Relaxed surfaces of Co5Ir4 (I4/mmm)

Miller indices refer to the conventional cell with roughly a = 7.9 Å, c = 3.7 Å. A slab's termination, or an adsorbate's site, needn't be the most stable one. Unless it was free, the lattice is the bulk crystal's, which may come from another functional.

A (301) slab (25 Co and 20 Ir atoms, net moment 55.6 μB), relaxed in r2SCAN:
45
Lattice="7.8029 0 0 3.8836 6.7678 0 0 0 22.9338" pbc="T T F"
Co 2.596 1.503 7.221
Ir 5.185 1.528 7.249
Ir 7.767 1.483 7.238
Ir 3.907 3.737 7.249
Ir 5.152 5.998 7.238
Co 6.5 3.764 7.322
Co 9.055 3.763 7.289
Co 7.77 5.981 7.289
Co 10.359 5.999 7.266
Ir 9.087 2.242 9.323
Co 6.459 2.301 9.32
Co 5.211 4.457 9.32
Co 7.747 4.486 9.266
Ir 10.378 4.511 9.344
Ir 6.467 6.766 9.323
Ir 9.078 6.756 9.344
Co 11.674 6.76 9.302
Co 3.917 2.269 9.358
Co 5.177 2.998 11.393
Co 1.331 0.771 11.541
Co 3.873 0.816 11.467
Ir 6.508 0.752 11.475
Co 2.636 2.953 11.467
Ir 7.803 3.017 11.458
Ir 3.892 5.27 11.475
Ir 6.5 5.267 11.458
Co 9.097 5.268 11.467
Co 2.591 1.5 13.576
Ir 5.224 1.528 13.611
Co 7.852 1.468 13.613
Ir 3.925 3.771 13.611
Co 6.521 3.776 13.632
Ir 9.117 3.781 13.59
Ir 7.817 6.026 13.59
Co 5.181 6.08 13.613
Co 10.448 6.051 13.668
Co 0.008 0.005 15.612
Co 5.257 0.007 15.644
Co 2.622 4.556 15.644
Ir 2.602 0.032 15.685
Ir 1.323 2.241 15.685
Co 3.913 2.266 15.713
Ir 6.545 2.286 15.696
Ir 5.24 4.538 15.696
Co 7.836 4.538 15.668

A (100) slab (15 Co and 12 Ir atoms, net moment 32.7 μB), relaxed in r2SCAN with the first 9 atoms held:
27
Lattice="3.6699 0 0 0 7.8208 0 0 0 24.8168" pbc="T T F"
Co 1.835 1.234 11.07
Co 1.835 3.91 11.07
Co 1.835 6.586 11.07
Co 0 0 12.305
Ir 0 2.611 12.369
Ir 0 5.209 12.369
Ir 1.835 1.299 13.682
Co 1.835 3.91 13.746
Ir 1.835 6.522 13.682
Co 0 0 7.32
Co 0 2.67 7.327
Co 0 5.151 7.327
Ir 1.835 1.306 8.37
Co 1.835 3.91 8.408
Ir 1.835 6.515 8.37
Co 0 0 9.839
Ir 0 2.602 9.786
Ir 0 5.218 9.786
Co 0 0 14.955
Co 0 2.682 14.953
Co 0 5.139 14.953
Ir 1.835 1.297 16.344
Co 1.835 3.91 16.292
Ir 1.835 6.523 16.344
Co 0 0 17.447
Ir 0 2.65 17.458
Ir 0 5.171 17.458

A (211) slab (50 Co and 40 Ir atoms, net moment 110 μB), relaxed in r2SCAN:
90
Lattice="7.8029 0 0 2.5891 11.362 0 0 0 26.9883" pbc="T T F"
Ir 2.643 10.852 7.247
Ir 5.218 10.822 7.278
Co 7.742 10.863 7.251
Ir 6.531 1.515 8.042
Co 1.349 1.498 8.096
Co 3.905 1.535 8.126
Co 2.627 7.191 8.118
Ir 7.804 7.21 8.143
Co 5.209 7.343 8.205
Ir 9.118 9.264 8.679
Co 3.933 9.263 8.8
Co 6.523 9.285 8.807
Co 2.642 3.536 8.917
Ir 7.802 3.574 8.89
Co 5.201 3.53 8.963
Co 1.318 5.64 9.595
Ir 3.915 5.639 9.601
Ir 6.473 5.635 9.572
Co 0.022 0.033 9.685
Ir 7.836 11.358 9.695
Ir 5.219 11.361 9.751
Co 3.955 2.14 10.495
Ir 2.597 7.779 10.529
Co 5.226 7.814 10.507
Ir 1.313 2.097 10.571
Co 6.488 2.145 10.555
Co 7.762 7.838 10.559
Co 5.22 4.114 11.376
Co 7.754 4.139 11.416
Ir 2.597 4.199 11.39
Co 6.53 9.795 11.36
Co 9.073 9.805 11.415
Ir 3.888 9.865 11.399
Ir 5.187 0.582 12.238
Co 3.89 6.281 12.174
Ir 6.486 6.271 12.185
Ir 9.091 6.274 12.194
Co 2.574 0.597 12.27
Ir 7.797 0.585 12.258
Co 6.509 2.715 13.033
Co 7.822 8.418 13.029
Co 1.247 2.739 13.108
Ir 3.885 2.673 13.084
Co 2.545 8.405 13.084
Ir 5.182 8.356 13.073
Co 7.815 4.728 13.88
Ir 5.176 4.794 13.904
Co 9.106 10.424 13.904
Ir 6.469 10.474 13.915
Co 2.552 4.752 13.955
Co 3.829 10.411 13.96
Co 6.487 6.87 14.718
Ir 9.067 6.882 14.731
Ir 2.576 1.197 14.803
Co 5.171 1.186 14.815
Ir 7.774 1.193 14.794
Ir 3.875 6.885 14.751
Co 1.307 3.328 15.572
Ir 6.464 3.268 15.598
Co 3.841 3.353 15.612
Co 2.578 9.024 15.573
Co 5.121 9.034 15.628
Ir 7.763 8.965 15.589
Co 2.574 5.322 16.433
Ir 7.749 5.37 16.418
Co 3.889 10.991 16.429
Co 5.107 5.327 16.493
Co 6.425 11.016 16.482
Ir 9.054 11.05 16.46
Ir 6.432 7.468 17.237
Co 9.04 7.435 17.303
Ir 3.814 7.472 17.293
Ir 2.588 1.833 17.417
Ir 5.146 1.828 17.387
Co 7.744 1.827 17.393
Co 3.861 3.937 18.025
Ir 1.259 3.893 18.099
Co 6.42 3.931 18.071
Co 5.127 9.544 18.181
Co 7.718 9.566 18.188
Ir 2.532 9.565 18.31
Co 3.852 0.125 18.783
Ir 1.258 0.257 18.846
Co 6.435 0.276 18.87
Co 5.157 5.932 18.862
Ir 2.531 5.952 18.947
Co 7.712 5.969 18.892
Co 3.909 7.966 19.737
Ir 6.433 8.008 19.711
Ir 9.007 7.977 19.742

A (101) slab (20 Co and 16 Ir atoms, net moment 42.9 μB), relaxed in r2SCAN with the first 12 atoms held:
36
Lattice="5.8266 0 0 0.5779 5.7979 0 0 0 26.4999" pbc="T T F"
Co 0.64 0.58 11.619
Ir 4.671 2.476 11.592
Ir 2.927 4.402 11.592
Ir 4.093 0.183 12.695
Co 2.297 2.08 12.668
Ir 0.588 4.055 12.695
Co 5.889 1.722 13.805
Co 4.093 3.705 13.805
Co 2.297 5.689 13.805
Ir 3.515 1.43 14.914
Ir 1.772 3.356 14.914
Co 5.889 5.331 14.941
Co 0.022 0.02 7.233
Co 3.992 1.965 7.332
Co 2.351 3.777 7.332
Ir 5.832 3.498 8.189
Ir 4.059 5.457 8.189
Co 1.763 1.596 8.302
Ir 5.263 1.253 9.372
Co 3.47 3.142 9.388
Ir 1.769 5.113 9.372
Co 5.236 4.74 10.411
Co 2.894 0.92 10.456
Co 1.203 2.788 10.456
Ir 5.275 3.005 16.034
Ir 3.513 4.951 16.034
Co 1.152 1.043 16.06
Co 4.718 0.666 17.107
Co 2.921 2.644 17.117
Co 1.131 4.628 17.107
Ir 2.365 0.363 18.333
Ir 0.596 2.317 18.333
Co 4.696 4.251 18.283
Co 6.389 5.784 19.131
Ir 4.093 1.972 19.213
Ir 2.368 3.877 19.213
